Relaxed structures from a DFT study of the etch step *AlF3 + HF(g) → *AlF3-F + H (on 1 O) (HF splitting its H-F bond) on fluorinated α-Al2O3(1-102), with 8.2 terminal F and 8.2 bridging F per nm²

They can include metastable forms, forms that only their symmetry keeps from distorting, and reference structures, such as a clean host or a free molecule. Many lattices were held, and may come from another functional. Learned potentials proposed many of the starting structures, and made any amorphous part.

A slab (60 Al, 41 F, 1 H and 70 O atoms), relaxed in r2SCAN+rVV10 with the first 60 atoms held:
172
Lattice="10.7983 0 0 0.6738 11.2722 0 0 0 27.5" pbc="T T F"
F 8.85 0.266 6
F 0.411 1.904 6.001
F 4.666 2.52 6.001
F 7.025 4.159 6.001
F 0.482 4.775 6.001
F 2.84 6.413 6.001
F 7.095 7.029 6
F 9.453 8.667 6.001
F 2.911 9.284 6.001
F 5.269 10.922 6.001
F 1.98 0.335 7.452
F 6.678 0.714 7.452
F 8.594 2.59 7.452
F 2.493 2.968 7.452
F 4.409 4.844 7.452
F 9.107 5.222 7.452
F 11.023 7.099 7.452
F 4.922 7.477 7.452
F 6.838 9.353 7.452
F 0.738 9.731 7.452
Al 8.525 0.551 7.565
Al 0.829 1.789 7.566
Al 4.34 2.805 7.566
Al 7.442 4.043 7.566
Al 10.954 5.06 7.566
Al 3.258 6.297 7.566
Al 6.769 7.314 7.565
Al 9.871 8.552 7.565
Al 2.585 9.569 7.565
Al 5.686 10.806 7.566
O 10.213 0.896 8.395
O 4.372 1.134 8.395
O 6.029 3.15 8.395
O 10.986 3.389 8.395
O 1.844 5.405 8.395
O 6.802 5.643 8.395
O 8.458 7.659 8.395
O 2.617 7.898 8.395
O 4.273 9.914 8.395
O 9.231 10.152 8.395
Al 2.865 0.33 9.176
Al 6.187 1.45 9.176
Al 9.479 2.585 9.176
Al 2.002 3.704 9.176
Al 5.295 4.839 9.176
Al 8.616 5.959 9.176
Al 1.11 7.094 9.176
Al 4.431 8.213 9.176
Al 7.724 9.348 9.176
Al 11.045 10.468 9.176
O 8.004 1.367 9.489
O 1.796 1.802 9.488
O 3.819 3.622 9.489
O 8.411 4.057 9.489
O 10.433 5.876 9.489
O 4.226 6.311 9.489
O 6.248 8.13 9.489
O 10.84 8.565 9.489
O 2.063 10.385 9.489
O 6.655 10.82 9.489
O 10.1 2.169 10.845
O 8.327 8.915 10.841
O 10.347 10.748 10.832
O 5.49 1.729 10.852
O 1.315 3.977 10.861
O 5.907 4.416 10.861
O 7.915 6.23 10.852
O 1.73 6.656 10.856
O 3.742 8.488 10.859
O 4.155 11.175 10.853
Al 8.592 0.932 11.19
Al 1.113 2.057 11.191
Al 4.41 3.185 11.197
Al 7.725 4.299 11.193
Al 11.026 5.436 11.191
Al 3.547 6.554 11.201
Al 6.824 7.692 11.189
Al 10.146 8.806 11.184
Al 2.656 9.951 11.189
Al 5.966 11.084 11.192
O 1.16 9.095 11.848
O 7.094 0.101 11.925
O 1.242 0.354 11.887
O 2.921 2.355 11.931
O 7.835 2.591 11.879
O 9.533 4.602 11.907
O 3.669 4.851 11.938
O 5.339 6.858 11.933
O 10.279 7.098 11.919
O 6.083 9.371 11.913
Al 3.029 0.635 12.641
Al 9.646 2.888 12.621
Al 5.491 5.145 12.647
Al 8.767 6.262 12.621
Al 1.288 7.432 12.621
Al 4.578 8.555 12.638
Al 7.891 9.66 12.607
Al 11.222 10.781 12.576
Al 6.376 1.769 12.653
Al 2.176 3.997 12.658
O 9.468 0.961 12.93
O 9.693 9.539 12.917
O 4.854 0.556 12.974
O 0.673 2.798 13.004
O 5.281 3.223 12.993
O 7.299 5.044 13.008
O 1.102 5.472 12.982
O 3.099 7.308 12.995
O 7.677 7.727 12.954
O 3.505 10.001 13.002
O 1.015 10.26 14.183
O 2.353 0.918 14.327
O 8.916 3.088 14.255
O 9.378 5.845 14.321
O 0.608 7.667 14.347
O 7.152 9.906 14.314
O 6.943 1.346 14.401
O 2.762 3.623 14.399
O 4.811 5.396 14.366
O 5.163 8.108 14.366
Al 5.429 0.137 14.64
Al 8.879 1.246 14.649
Al 0.383 5.778 14.595
Al 6.986 7.989 14.612
Al 10.33 9.295 14.611
Al 1.194 2.289 14.697
Al 4.6 3.484 14.662
Al 7.998 4.535 14.697
Al 3.737 6.871 14.656
Al 2.706 10.336 14.703
O 9.465 10.804 15.289
O 10.589 1.463 15.434
O 0.586 4.082 15.447
O 8.782 8.316 15.359
O 4.667 10.589 15.442
O 4.732 1.801 15.457
O 6.441 3.815 15.469
O 2.249 6.099 15.469
O 7.155 6.38 15.472
O 2.941 8.586 15.502
Al 8.104 9.946 16.015
H 10.716 3.936 16.148
Al 1.502 7.677 16.138
Al 6.473 2.101 16.204
Al 2.33 4.378 16.198
Al 5.789 5.419 16.245
Al 8.886 6.639 16.158
Al 4.662 8.941 16.221
Al 3.292 0.868 16.297
F 10.763 6.404 16.294
F 10.983 9.048 16.328
F 6.337 0.06 16.414
F 2.175 2.384 16.4
F 4.147 4.243 16.423
F 8.771 4.846 16.436
F 4.601 6.859 16.379
F 6.532 8.794 16.401
F 2.47 11.054 16.403
F 8.37 1.694 16.541
Al 10.113 1.168 17.09
F 8.759 9.754 17.639
F 1.889 4.735 17.744
F 9.267 7.415 17.738
F 6.25 2.397 17.8
F 6.248 5.432 17.822
F 4.318 9.079 17.821
F 3.807 0.85 17.853
F 1.21 7.897 17.875
F 10.881 10.925 17.877
F 10.553 2.454 18.005
Al 10.337 8.932 18.128
F 10.393 9.01 19.749

A slab (60 Al, 41 F, 1 H and 70 O atoms), relaxed in r2SCAN+rVV10 with the first 60 atoms held:
172
Lattice="10.7983 0 0 0.6738 11.2722 0 0 0 27.5" pbc="T T F"
F 8.85 0.266 6
F 0.411 1.904 6.001
F 4.666 2.52 6.001
F 7.025 4.159 6.001
F 0.482 4.775 6.001
F 2.84 6.413 6.001
F 7.095 7.029 6
F 9.453 8.667 6.001
F 2.911 9.284 6.001
F 5.269 10.922 6.001
F 1.98 0.335 7.452
F 6.678 0.714 7.452
F 8.594 2.59 7.452
F 2.493 2.968 7.452
F 4.409 4.844 7.452
F 9.107 5.222 7.452
F 11.023 7.099 7.452
F 4.922 7.477 7.452
F 6.838 9.353 7.452
F 0.738 9.731 7.452
Al 8.525 0.551 7.565
Al 0.829 1.789 7.566
Al 4.34 2.805 7.566
Al 7.442 4.043 7.566
Al 10.954 5.06 7.566
Al 3.258 6.297 7.566
Al 6.769 7.314 7.565
Al 9.871 8.552 7.565
Al 2.585 9.569 7.565
Al 5.686 10.806 7.566
O 10.213 0.896 8.395
O 4.372 1.134 8.395
O 6.029 3.15 8.395
O 10.986 3.389 8.395
O 1.844 5.405 8.395
O 6.802 5.643 8.395
O 8.458 7.659 8.395
O 2.617 7.898 8.395
O 4.273 9.914 8.395
O 9.231 10.152 8.395
Al 2.865 0.33 9.176
Al 6.187 1.45 9.176
Al 9.479 2.585 9.176
Al 2.002 3.704 9.176
Al 5.295 4.839 9.176
Al 8.616 5.959 9.176
Al 1.11 7.094 9.176
Al 4.431 8.213 9.176
Al 7.724 9.348 9.176
Al 11.045 10.468 9.176
O 8.004 1.367 9.489
O 1.796 1.802 9.488
O 3.819 3.622 9.489
O 8.411 4.057 9.489
O 10.433 5.876 9.489
O 4.226 6.311 9.489
O 6.248 8.13 9.489
O 10.84 8.565 9.489
O 2.063 10.385 9.489
O 6.655 10.82 9.489
O 5.492 1.736 10.847
O 10.1 2.16 10.85
O 8.337 8.912 10.848
O 10.352 10.744 10.849
O 4.152 11.171 10.847
O 1.315 3.982 10.855
O 5.904 4.412 10.856
O 7.921 6.232 10.853
O 1.723 6.664 10.853
O 3.735 8.485 10.851
Al 8.59 0.926 11.185
Al 1.12 2.048 11.192
Al 4.407 3.184 11.194
Al 7.721 4.302 11.187
Al 11.025 5.435 11.192
Al 3.541 6.562 11.192
Al 6.833 7.697 11.194
Al 10.148 8.822 11.191
Al 2.649 9.951 11.193
Al 5.966 11.065 11.197
O 7.102 0.079 11.858
O 1.229 0.34 11.889
O 2.921 2.352 11.92
O 7.854 2.604 11.901
O 9.53 4.606 11.923
O 3.665 4.857 11.929
O 5.341 6.852 11.923
O 10.277 7.112 11.918
O 1.154 9.111 11.912
O 6.087 9.352 11.905
Al 3.059 0.631 12.63
Al 6.351 1.744 12.607
Al 9.66 2.882 12.616
Al 2.178 4.015 12.646
Al 5.456 5.138 12.64
Al 8.78 6.283 12.617
Al 1.279 7.411 12.624
Al 4.595 8.535 12.629
Al 7.885 9.68 12.631
Al 11.214 10.792 12.627
O 4.86 0.524 12.961
O 9.458 0.977 12.976
O 0.677 2.798 12.977
O 5.288 3.231 12.996
O 7.279 5.048 12.972
O 1.085 5.479 12.979
O 3.091 7.298 12.972
O 7.695 7.73 12.971
O 9.705 9.564 12.971
O 3.505 9.973 12.974
O 6.963 1.283 14.217
O 2.287 0.856 14.267
O 8.983 3.156 14.339
O 9.366 5.849 14.348
O 0.595 7.662 14.346
O 7.193 9.913 14.32
O 0.983 10.341 14.336
O 2.774 3.595 14.367
O 4.805 5.418 14.367
O 5.165 8.091 14.35
Al 8.668 1.241 14.632
Al 1.317 2.315 14.628
Al 7.9 4.62 14.611
Al 0.397 5.765 14.643
Al 3.691 6.898 14.64
Al 6.99 8.063 14.629
Al 10.322 9.15 14.638
Al 5.522 0.242 14.739
Al 4.65 3.36 14.711
Al 2.822 10.293 14.657
O 10.574 1.572 15.433
O 4.603 1.733 15.365
O 0.547 4.063 15.422
O 2.207 6.075 15.425
O 7.165 6.349 15.413
O 8.825 8.354 15.42
O 2.976 8.555 15.442
O 9.577 10.853 15.448
O 6.46 3.858 15.516
O 4.596 10.586 15.472
Al 9.934 3.149 16.103
Al 5.703 5.476 16.066
Al 2.278 4.373 16.164
Al 8.861 6.708 16.187
Al 1.555 7.686 16.24
Al 4.67 8.944 16.247
Al 11.264 11.169 16.241
Al 8.157 9.955 16.26
Al 3.395 0.903 16.359
F 2.15 2.315 16.354
F 4.12 4.235 16.377
F 8.779 4.602 16.362
F 10.685 6.497 16.37
F 4.612 6.835 16.433
F 6.504 8.705 16.367
F 11.197 9.139 16.38
F 2.277 10.979 16.366
F 6.986 11.253 16.381
F 8.288 2.176 16.47
Al 6.929 3.272 17.301
F 6.263 4.946 17.653
F 10.245 0.296 17.795
F 5.783 2.24 17.817
F 10.226 3.168 17.821
F 1.918 4.58 17.75
F 8.472 6.767 17.778
F 1.924 7.523 17.821
F 4.367 9.102 17.842
F 8.651 9.699 17.8
F 3.514 0.734 17.972
H 9.198 3.283 18.387
F 8.112 3.43 18.614

A slab (60 Al, 41 F, 1 H and 70 O atoms), relaxed in r2SCAN+rVV10 with the first 60 atoms held:
172
Lattice="10.7983 0 0 0.6738 11.2722 0 0 0 27.5" pbc="T T F"
F 8.85 0.266 6
F 0.411 1.904 6.001
F 4.666 2.52 6.001
F 7.025 4.159 6.001
F 0.482 4.775 6.001
F 2.84 6.413 6.001
F 7.095 7.029 6
F 9.453 8.667 6.001
F 2.911 9.284 6.001
F 5.269 10.922 6.001
F 1.98 0.335 7.452
F 6.678 0.714 7.452
F 8.594 2.59 7.452
F 2.493 2.968 7.452
F 4.409 4.844 7.452
F 9.107 5.222 7.452
F 11.023 7.099 7.452
F 4.922 7.477 7.452
F 6.838 9.353 7.452
F 0.738 9.731 7.452
Al 8.525 0.551 7.565
Al 0.829 1.789 7.566
Al 4.34 2.805 7.566
Al 7.442 4.043 7.566
Al 10.954 5.06 7.566
Al 3.258 6.297 7.566
Al 6.769 7.314 7.565
Al 9.871 8.552 7.565
Al 2.585 9.569 7.565
Al 5.686 10.806 7.566
O 10.213 0.896 8.395
O 4.372 1.134 8.395
O 6.029 3.15 8.395
O 10.986 3.389 8.395
O 1.844 5.405 8.395
O 6.802 5.643 8.395
O 8.458 7.659 8.395
O 2.617 7.898 8.395
O 4.273 9.914 8.395
O 9.231 10.152 8.395
Al 2.865 0.33 9.176
Al 6.187 1.45 9.176
Al 9.479 2.585 9.176
Al 2.002 3.704 9.176
Al 5.295 4.839 9.176
Al 8.616 5.959 9.176
Al 1.11 7.094 9.176
Al 4.431 8.213 9.176
Al 7.724 9.348 9.176
Al 11.045 10.468 9.176
O 8.004 1.367 9.489
O 1.796 1.802 9.488
O 3.819 3.622 9.489
O 8.411 4.057 9.489
O 10.433 5.876 9.489
O 4.226 6.311 9.489
O 6.248 8.13 9.489
O 10.84 8.565 9.489
O 2.063 10.385 9.489
O 6.655 10.82 9.489
O 10.098 2.157 10.847
O 10.346 10.742 10.848
O 5.488 1.722 10.852
O 1.31 3.978 10.851
O 5.905 4.415 10.851
O 7.917 6.239 10.852
O 1.725 6.656 10.853
O 3.741 8.492 10.853
O 8.338 8.922 10.857
O 4.154 11.175 10.853
Al 8.586 0.925 11.191
Al 1.113 2.047 11.188
Al 4.412 3.182 11.191
Al 7.721 4.308 11.188
Al 11.016 5.439 11.19
Al 3.541 6.563 11.194
Al 6.837 7.701 11.196
Al 10.154 8.81 11.196
Al 2.648 9.948 11.192
Al 5.97 11.071 11.194
O 7.096 0.093 11.917
O 1.235 0.349 11.904
O 2.918 2.351 11.924
O 7.834 2.591 11.869
O 9.525 4.607 11.901
O 3.666 4.855 11.918
O 5.344 6.862 11.913
O 10.27 7.101 11.91
O 1.155 9.095 11.868
O 6.095 9.368 11.921
Al 3.035 0.633 12.637
Al 6.367 1.76 12.635
Al 9.642 2.891 12.595
Al 2.169 4.017 12.617
Al 5.476 5.158 12.625
Al 8.775 6.273 12.636
Al 1.28 7.41 12.624
Al 4.594 8.543 12.628
Al 7.913 9.663 12.644
Al 11.206 10.773 12.613
O 4.852 0.54 12.982
O 9.456 0.961 12.968
O 0.668 2.8 12.97
O 5.277 3.223 12.969
O 7.284 5.052 12.976
O 1.081 5.458 12.978
O 3.099 7.305 12.973
O 7.696 7.737 12.987
O 9.712 9.562 13.002
O 3.51 9.996 12.986
O 8.91 3.128 14.214
O 1.025 10.288 14.225
O 2.343 0.914 14.35
O 4.791 5.406 14.339
O 0.597 7.625 14.305
O 5.185 8.105 14.33
O 6.945 1.33 14.352
O 2.76 3.602 14.351
O 9.365 5.832 14.361
O 7.224 9.93 14.354
Al 1.236 2.357 14.632
Al 4.608 3.5 14.635
Al 7.931 4.563 14.639
Al 0.384 5.768 14.641
Al 3.73 6.891 14.639
Al 5.462 0.115 14.653
Al 8.808 1.307 14.661
Al 7.002 8.031 14.659
Al 10.424 9.186 14.7
Al 2.746 10.277 14.664
O 10.557 1.643 15.446
O 4.721 1.809 15.427
O 6.384 3.819 15.425
O 2.231 6.068 15.423
O 7.19 6.317 15.439
O 8.832 8.374 15.438
O 4.603 10.595 15.448
O 0.566 4.056 15.505
O 2.977 8.572 15.455
O 9.674 10.914 15.599
Al 2.315 4.382 16.104
Al 3.29 0.913 16.223
Al 6.424 2.136 16.23
Al 5.783 5.435 16.236
Al 8.879 6.705 16.194
Al 1.592 7.66 16.273
Al 4.659 8.927 16.259
F 11.204 8.952 16.343
Al 8.218 9.969 16.251
F 6.333 0.116 16.372
F 8.248 2.013 16.381
F 2.159 2.396 16.379
F 4.089 4.233 16.383
F 8.789 4.451 16.361
F 10.708 6.44 16.355
F 4.606 6.865 16.361
F 6.483 8.731 16.361
F 2.2 11.119 16.388
Al 10.088 3.203 16.603
Al 10.486 0.281 16.768
F 10.329 1.848 17.738
F 3.635 0.839 17.817
F 6.103 2.408 17.808
F 1.97 4.574 17.79
F 6.127 5.286 17.822
F 8.6 6.797 17.798
F 2.002 7.338 17.824
F 4.311 9.176 17.832
F 8.439 9.803 17.857
F 10.546 4.226 18.03
H 0.806 4.457 18.079
F 11.088 10.652 18.127
